Relaxed crystal structures

Y8AgSc7O16(O2)8 (Cm), relaxed in r2SCAN:
{"group": "Im", "cell": {"a": 8.546, "b": 14.24, "c": 9.437, "beta": 97.05}, "sites": [["Ag", "2a", 0.4301, 0, 0.0381], ["Sc", "4b", 0.4067, 0.2523, 0.0459], ["Sc", "2a", 0.4078, 0.5, 0.0478], ["Sc", "4b", 0.662, 0.1275, 0.7927], ["Sc", "4b", 0.6529, 0.3772, 0.7975], ["Y", "2a", 0.0042, 0, 0.0033], ["Y", "4b", 0.0002, 0.2504, -0.0011], ["Y", "2a", 0.002, 0.5, -0.0014], ["Y", "4b", 0.2525, 0.1248, 0.7498], ["Y", "4b", 0.2515, 0.3739, 0.75], ["O", "2a", 0.1871, 0, 0.1915], ["O", "4b", 0.2126, 0.2506, 0.1733], ["O", "2a", 0.2144, 0.5, 0.1726], ["O", "4b", 0.4699, 0.135, 0.9162], ["O", "4b", 0.4602, 0.3762, 0.9254], ["O", "2a", 0.2085, 0, 0.8831], ["O", "4b", 0.2114, 0.2504, 0.8843], ["O", "2a", 0.2117, 0.5, 0.8819], ["O", "4b", 0.4636, 0.1242, 0.6317], ["O", "4b", 0.4587, 0.3718, 0.6334], ["O", "2a", 0.6855, 0, 0.0869], ["O", "4b", 0.6736, 0.2513, 0.0893], ["O", "2a", 0.674, 0.5, 0.0941], ["O", "4b", 0.9245, 0.1252, 0.8397], ["O", "4b", 0.9215, 0.3758, 0.8334], ["O", "2a", 0.7251, 0, 0.9427], ["O", "4b", 0.722, 0.2522, 0.9456], ["O", "2a", 0.7234, 0.5, 0.9507], ["O", "4b", 0.9717, 0.1251, 0.6952], ["O", "4b", 0.972, 0.3709, 0.6942]]}

Y8AuSc7O16(O2)8 (Cm), relaxed in r2SCAN:
{"group": "Im", "cell": {"a": 8.526, "b": 14.336, "c": 9.466, "beta": 97.6}, "sites": [["Au", "2a", 0.4396, 0, -0.0195], ["Sc", "4b", 0.4054, 0.2523, 0.0517], ["Sc", "2a", 0.4078, 0.5, 0.0434], ["Sc", "4b", 0.6661, 0.1274, 0.7886], ["Sc", "4b", 0.6536, 0.3778, 0.7992], ["Y", "2a", 0.0113, 0, 0.0074], ["Y", "4b", -0.0008, 0.2502, -0.0019], ["Y", "2a", -0.0004, 0.5, -0.0064], ["Y", "4b", 0.25, 0.1288, 0.7427], ["Y", "4b", 0.2467, 0.3737, 0.75], ["O", "2a", 0.1864, 0, 0.1955], ["O", "4b", 0.2112, 0.2529, 0.1741], ["O", "2a", 0.2147, 0.5, 0.168], ["O", "4b", 0.4667, 0.1371, 0.9215], ["O", "4b", 0.4602, 0.3766, 0.9261], ["O", "2a", 0.2191, 0, 0.8798], ["O", "4b", 0.2125, 0.2498, 0.8851], ["O", "2a", 0.2107, 0.5, 0.8781], ["O", "4b", 0.4636, 0.1239, 0.6337], ["O", "4b", 0.4566, 0.3732, 0.6329], ["O", "2a", 0.6637, 0, 0.0716], ["O", "4b", 0.6736, 0.2495, 0.0868], ["O", "2a", 0.6745, 0.5, 0.0957], ["O", "4b", 0.9298, 0.1233, 0.8399], ["O", "4b", 0.9212, 0.3722, 0.841], ["O", "2a", 0.7365, 0, 0.9397], ["O", "4b", 0.7206, 0.2505, 0.9432], ["O", "2a", 0.7212, 0.5, 0.952], ["O", "4b", 0.9722, 0.1241, 0.6943], ["O", "4b", 0.9738, 0.3632, 0.7007]]}

TlY7Sc8O16(O2)8 (Cm), relaxed in r2SCAN:
{"group": "Im", "cell": {"a": 8.504, "b": 14.17, "c": 9.422, "beta": 96.72}, "sites": [["Tl", "2a", 0.0021, 0, -0.0024], ["Sc", "2a", 0.4085, 0, 0.0483], ["Sc", "4b", 0.4079, 0.2498, 0.0467], ["Sc", "2a", 0.4074, 0.5, 0.0478], ["Sc", "4b", 0.6567, 0.1251, 0.7967], ["Sc", "4b", 0.6587, 0.3751, 0.7981], ["Y", "4b", 0.0011, 0.2489, -0.0002], ["Y", "2a", -0.0001, 0.5, 0], ["Y", "4b", 0.25, 0.1254, 0.7491], ["Y", "4b", 0.2503, 0.3756, 0.7498], ["O", "2a", 0.2172, 0, 0.1774], ["O", "4b", 0.2121, 0.2498, 0.1746], ["O", "2a", 0.2107, 0.5, 0.1751], ["O", "4b", 0.4626, 0.1245, 0.9238], ["O", "4b", 0.4629, 0.3746, 0.9246], ["O", "2a", 0.2141, 0, 0.8835], ["O", "4b", 0.2127, 0.2499, 0.8849], ["O", "2a", 0.2126, 0.5, 0.8862], ["O", "4b", 0.4617, 0.1257, 0.6342], ["O", "4b", 0.4622, 0.3756, 0.6361], ["O", "2a", 0.6701, 0, 0.0899], ["O", "4b", 0.6733, 0.2494, 0.0889], ["O", "2a", 0.6734, 0.5, 0.0891], ["O", "4b", 0.9208, 0.1255, 0.8365], ["O", "4b", 0.9242, 0.3744, 0.8394], ["O", "2a", 0.7236, 0, 0.9483], ["O", "4b", 0.7211, 0.2497, 0.9443], ["O", "2a", 0.7206, 0.5, 0.9443], ["O", "4b", 0.9702, 0.1251, 0.6932], ["O", "4b", 0.9711, 0.3745, 0.6945]]}

Y8CuSc7O16(O2)8 (Cm), relaxed in r2SCAN:
{"group": "Im", "cell": {"a": 8.463, "b": 14.288, "c": 9.455, "beta": 97.76}, "sites": [["Cu", "2a", 0.4429, 0, 0.9819], ["Sc", "4b", 0.4068, 0.2497, 0.051], ["Sc", "2a", 0.4084, 0.5, 0.0423], ["Sc", "4b", 0.6666, 0.1256, 0.7893], ["Sc", "4b", 0.6534, 0.3773, 0.7996], ["Y", "2a", 0.0153, 0, 0.0078], ["Y", "4b", 0.9995, 0.2498, 0.9986], ["Y", "2a", 0.9988, 0.5, 0.9931], ["Y", "4b", 0.2521, 0.1267, 0.7464], ["Y", "4b", 0.2442, 0.374, 0.7483], ["O", "2a", 0.1877, 0, 0.1979], ["O", "4b", 0.2126, 0.2526, 0.1741], ["O", "2a", 0.2147, 0.5, 0.1683], ["O", "4b", 0.4689, 0.1264, 0.9224], ["O", "4b", 0.4597, 0.376, 0.9255], ["O", "2a", 0.235, 0, 0.8903], ["O", "4b", 0.2141, 0.2488, 0.8846], ["O", "2a", 0.2104, 0.5, 0.8778], ["O", "4b", 0.4633, 0.1244, 0.6332], ["O", "4b", 0.4556, 0.3739, 0.6322], ["O", "2a", 0.6526, 0, 0.0686], ["O", "4b", 0.6735, 0.25, 0.0868], ["O", "2a", 0.6743, 0.5, 0.097], ["O", "4b", 0.9319, 0.1222, 0.8404], ["O", "4b", 0.9228, 0.3718, 0.8406], ["O", "2a", 0.7302, 0, 0.9413], ["O", "4b", 0.7179, 0.2494, 0.9422], ["O", "2a", 0.7201, 0.5, 0.953], ["O", "4b", 0.9725, 0.1244, 0.694], ["O", "4b", 0.9694, 0.3679, 0.6972]]}

PbY8Sc7O16(O2)8 (Pm), relaxed in r2SCAN:
{"group": "Pm", "cell": {"a": 8.56, "b": 14.3, "c": 9.447, "beta": 96.58}, "sites": [["Pb", "1a", 0.4105, 0, 0.0489], ["Pb", "1b", 0.4137, 0.5, 0.0595], ["Y", "1a", 0.9956, 0, 0.9968], ["Y", "2c", 0.0024, 0.2479, 0.9992], ["Y", "1b", 0.9878, 0.5, 0.0025], ["Y", "1a", 0.5019, 0, 0.5005], ["Y", "2c", 0.5, 0.2512, 0.4977], ["Y", "1b", 0.502, 0.5, 0.5002], ["Y", "2c", 0.2472, 0.1259, 0.7433], ["Y", "2c", 0.2495, 0.3745, 0.7499], ["Y", "2c", 0.7574, 0.126, 0.2531], ["Y", "2c", 0.7562, 0.3733, 0.252], ["Sc", "2c", 0.4081, 0.2487, 0.0455], ["Sc", "1a", 0.9088, 0, 0.5456], ["Sc", "2c", 0.908, 0.2505, 0.5497], ["Sc", "1b", 0.9073, 0.5, 0.551], ["Sc", "2c", 0.6603, 0.1256, 0.7929], ["Sc", "2c", 0.6571, 0.3708, 0.7953], ["Sc", "2c", 0.1577, 0.1273, 0.2981], ["Sc", "2c", 0.1528, 0.3754, 0.2992], ["O", "1a", 0.2109, 0, 0.1741], ["O", "2c", 0.2133, 0.2462, 0.1742], ["O", "1b", 0.1804, 0.5, 0.1889], ["O", "1a", 0.712, 0, 0.673], ["O", "2c", 0.7107, 0.2481, 0.6741], ["O", "1b", 0.7127, 0.5, 0.6741], ["O", "2c", 0.4624, 0.1233, 0.9212], ["O", "2c", 0.4659, 0.3571, 0.9126], ["O", "2c", 0.9656, 0.1243, 0.425], ["O", "2c", 0.9626, 0.3749, 0.4274], ["O", "1a", 0.204, 0, 0.8774], ["O", "2c", 0.21, 0.2467, 0.8824], ["O", "1b", 0.1938, 0.5, 0.8757], ["O", "1a", 0.7141, 0, 0.3839], ["O", "2c", 0.7183, 0.2482, 0.3896], ["O", "1b", 0.7139, 0.5, 0.3836], ["O", "2c", 0.4624, 0.1254, 0.6334], ["O", "2c", 0.463, 0.3752, 0.6321], ["O", "2c", 0.965, 0.1226, 0.1356], ["O", "2c", 0.9641, 0.3674, 0.1352], ["O", "1a", 0.6829, 0, 0.0883], ["O", "2c", 0.6742, 0.2464, 0.0885], ["O", "1b", 0.7194, 0.5, 0.0954], ["O", "1a", 0.1741, 0, 0.5864], ["O", "2c", 0.1726, 0.2499, 0.589], ["O", "1b", 0.1743, 0.5, 0.5937], ["O", "2c", 0.9219, 0.1236, 0.836], ["O", "2c", 0.921, 0.3718, 0.8401], ["O", "2c", 0.4236, 0.1241, 0.3399], ["O", "2c", 0.4191, 0.3739, 0.3407], ["O", "1a", 0.7221, 0, 0.9418], ["O", "2c", 0.726, 0.2444, 0.9457], ["O", "1b", 0.7152, 0.5, 0.9384], ["O", "1a", 0.2229, 0, 0.4424], ["O", "2c", 0.2201, 0.2487, 0.4445], ["O", "1b", 0.2226, 0.5, 0.4493], ["O", "2c", 0.9693, 0.1237, 0.6915], ["O", "2c", 0.9679, 0.3728, 0.6951], ["O", "2c", 0.4781, 0.1259, 0.2001], ["O", "2c", 0.4861, 0.3513, 0.2092]]}
